Relaxed point defects in ZrTa2C3 (C2/m)

Each is one defect in a periodic cell, named by the atoms that it adds and removes. Nearby atoms may have rearranged, and its site needn't be the most stable one. Unless it was free, the lattice is the bulk crystal's, which may come from another functional.

Cu in place of one Zr atom (C36CuTa24Zr11), relaxed in r2SCAN:
72
Lattice="0 9.6142 0 6.4747 -4.8071 5.2502 3.6975 0 -10.4979" pbc="T T T"
C 4.673 -0.027 -9.107
C 4.618 3.252 -9.11
C 4.604 6.377 -9.144
Ta 2.801 0.014 -7.921
Ta 5.508 1.584 -7.919
Ta 2.787 3.149 -7.909
Ta 5.578 4.811 -7.852
Ta 2.788 6.416 -7.864
Ta 5.578 7.966 -7.844
C 6.448 -0.012 -6.612
C 3.719 1.565 -6.608
C 6.494 3.227 -6.609
C 3.668 4.804 -6.617
C 6.502 6.369 -6.594
C 3.722 8.034 -6.603
Ta 4.635 -0.014 -5.275
Zr 7.399 1.602 -5.251
Zr 4.636 3.209 -5.26
Zr 7.444 -1.639 -5.241
Zr 1.849 1.592 -5.249
Ta 1.849 4.799 -5.249
Ta 7.456 4.841 -5.244
Zr 4.633 6.403 -5.227
Zr 1.849 8.014 -5.249
C 8.318 -3.252 -3.885
C 5.539 -1.575 -3.892
C 2.813 -0.004 -3.883
C 8.371 -0.007 -3.882
C 5.536 1.569 -3.898
C 2.754 3.227 -3.892
C 8.316 3.23 -3.892
C 5.588 4.803 -3.874
C 2.753 6.375 -3.888
Ta 3.734 1.604 -2.657
Ta 6.491 -0.013 -2.628
Ta 6.488 3.211 -2.622
Ta 3.682 4.794 -2.619
Ta 6.438 6.411 -2.591
Ta 3.684 8.018 -2.626
C 7.418 -1.58 -1.355
C 4.584 -0.004 -1.373
C 1.854 1.555 -1.363
C 7.419 1.568 -1.36
C 4.634 3.232 -1.356
C 1.802 4.8 -1.366
C 7.359 4.804 -1.365
C 1.856 8.037 -1.356
C 4.636 6.376 -1.349
Zr 5.536 -1.598 0.012
Ta 2.716 0.034 -0.003
Zr 5.539 1.596 -0.02
Cu 0 2.044 0
Zr 2.729 3.168 -0.006
Ta 0 4.802 0
Ta 5.537 4.793 0.027
Zr 2.774 6.409 0.004
Zr 0 8.067 0
C 3.671 1.562 1.347
C 6.453 -3.242 1.36
C 3.678 -1.58 1.361
C 6.504 -0.003 1.37
C 6.45 3.227 1.356
C 3.724 4.795 1.364
Ta 4.594 0.004 2.604
Ta 7.384 1.609 2.617
Ta 4.594 3.158 2.596
Ta 7.371 -4.793 2.673
Ta 4.665 -3.223 2.672
Ta 7.385 -1.658 2.661
C 5.554 -1.555 3.862
C 5.568 1.57 3.896
C 5.5 4.78 3.86

Cu in place of one Ta atom (C36CuTa23Zr12), relaxed in r2SCAN:
72
Lattice="0 9.6142 0 6.4747 -4.8071 5.2502 3.6975 0 -10.4979" pbc="T T T"
C 4.655 0 -9.124
C 4.626 3.183 -9.078
C 4.626 6.431 -9.078
Ta 2.79 0 -7.861
Ta 2.783 3.225 -7.899
Ta 5.501 4.807 -7.906
Ta 2.783 6.389 -7.899
Ta 5.58 -1.582 -7.841
Ta 5.58 1.582 -7.841
C 6.462 0 -6.602
C 3.723 1.566 -6.597
C 6.501 3.228 -6.599
C 3.664 4.807 -6.613
C 6.501 6.386 -6.599
C 3.723 8.048 -6.597
Zr 4.639 3.196 -5.263
Zr 4.639 6.418 -5.263
Zr 7.444 -1.574 -5.239
Ta 4.635 0 -5.214
Zr 1.849 1.606 -5.249
Zr 7.444 1.574 -5.239
Ta 1.849 4.807 -5.249
Ta 7.401 4.807 -5.249
Zr 1.849 8.008 -5.249
C 8.318 -3.231 -3.891
C 5.54 -1.574 -3.887
C 2.802 0 -3.875
C 5.54 1.574 -3.887
C 2.762 3.232 -3.902
C 8.318 3.231 -3.891
C 5.595 4.807 -3.891
C 2.762 6.382 -3.902
C 8.309 0 -3.808
Ta 3.752 4.807 -2.662
Ta 6.487 -3.178 -2.627
Ta 6.42 0 -2.585
Ta 3.685 1.629 -2.621
Ta 0.915 3.225 -2.599
Ta 6.487 3.178 -2.627
Ta 0.915 6.389 -2.599
Ta 3.685 7.985 -2.621
C 4.577 0 -1.357
C 1.855 1.576 -1.357
C 4.632 3.233 -1.36
C 1.863 4.807 -1.439
C 7.371 4.807 -1.373
C 4.632 6.381 -1.36
C 1.855 8.038 -1.357
C 7.411 -1.575 -1.346
C 7.411 1.575 -1.346
Zr 5.534 -1.611 0.015
Ta 2.771 0 0.001
Zr 0 1.632 0
Zr 5.534 1.611 0.015
Zr 2.728 3.233 -0.009
Cu 0 4.807 0
Ta 5.537 4.807 -0.034
Zr 2.728 6.381 -0.009
Zr 0 7.982 0
C 6.449 -3.241 1.35
C 6.449 3.241 1.35
C 3.672 -1.579 1.351
C 6.508 0 1.365
C 3.672 1.579 1.351
C 3.71 4.807 1.354
Ta 4.592 3.225 2.593
Ta 7.382 4.807 2.613
Ta 4.592 6.389 2.593
Ta 4.672 0 2.659
C 5.547 -1.624 3.83
C 5.547 1.624 3.83
C 5.517 4.807 3.876

Cu in place of one C atom (C35CuTa24Zr12), relaxed in r2SCAN:
72
Lattice="0 9.6142 0 6.4747 -4.8071 5.2502 3.6975 0 -10.4979" pbc="T T T"
Ta 3.719 4.807 -10.475
Cu 4.675 0 -9.132
C 4.607 3.239 -9.141
C 4.607 6.375 -9.141
Ta 2.784 3.173 -7.876
Ta 5.508 4.807 -7.875
Ta 2.784 6.441 -7.876
Ta 5.619 1.762 -7.786
Ta 5.619 7.852 -7.786
C 6.444 0 -6.613
C 3.708 1.578 -6.598
C 6.498 3.252 -6.582
C 3.654 4.807 -6.611
C 6.498 6.362 -6.582
C 3.708 8.037 -6.598
Ta 4.644 0 -5.315
Ta 1.858 4.807 -5.268
Ta 7.411 4.807 -5.262
Zr 7.393 -1.593 -5.223
Zr 1.848 1.607 -5.231
Zr 7.393 1.593 -5.223
Zr 4.612 3.204 -5.226
Zr 4.612 6.41 -5.226
Zr 1.848 8.008 -5.231
C 8.295 -3.232 -3.887
C 5.529 -1.573 -3.894
C 2.811 0 -3.881
C 8.36 0 -3.867
C 5.529 1.573 -3.894
C 2.755 3.243 -3.895
C 8.295 3.232 -3.887
C 5.572 4.807 -3.868
C 2.755 6.371 -3.895
Ta 6.473 -3.186 -2.625
Ta 6.447 0 -2.616
Ta 3.7 1.62 -2.638
Ta 0.941 3.185 -2.632
Ta 6.473 3.186 -2.625
Ta 3.689 4.807 -2.614
Ta 0.941 6.429 -2.632
Ta 3.7 7.994 -2.638
Ta 9.086 4.807 -2.526
C 7.416 -1.567 -1.352
C 4.63 0 -1.39
C 1.873 1.581 -1.372
C 7.416 1.567 -1.352
C 4.635 3.238 -1.357
C 1.823 4.807 -1.371
C 4.635 6.376 -1.357
C 1.873 8.033 -1.372
C 7.329 4.807 -1.344
Ta 2.898 0 -0.154
Zr 5.553 -1.609 0.011
Zr 5.553 1.609 0.011
Zr 2.769 3.194 0.014
Ta 5.565 4.807 -0.023
Zr 2.769 6.42 0.014
C 3.693 -1.577 1.35
C 3.693 1.577 1.35
C 6.459 -3.233 1.355
C 6.516 0 1.368
C 6.459 3.233 1.355
C 3.736 4.807 1.361
Ta 4.584 0 2.629
Ta 4.635 3.211 2.604
Ta 7.371 4.807 2.65
Ta 4.635 6.403 2.604
C 5.565 -1.556 3.883
C 5.565 1.556 3.883
C 5.518 4.807 3.874
Zr 6.415 -3.121 5.173
Zr 6.415 3.121 5.173
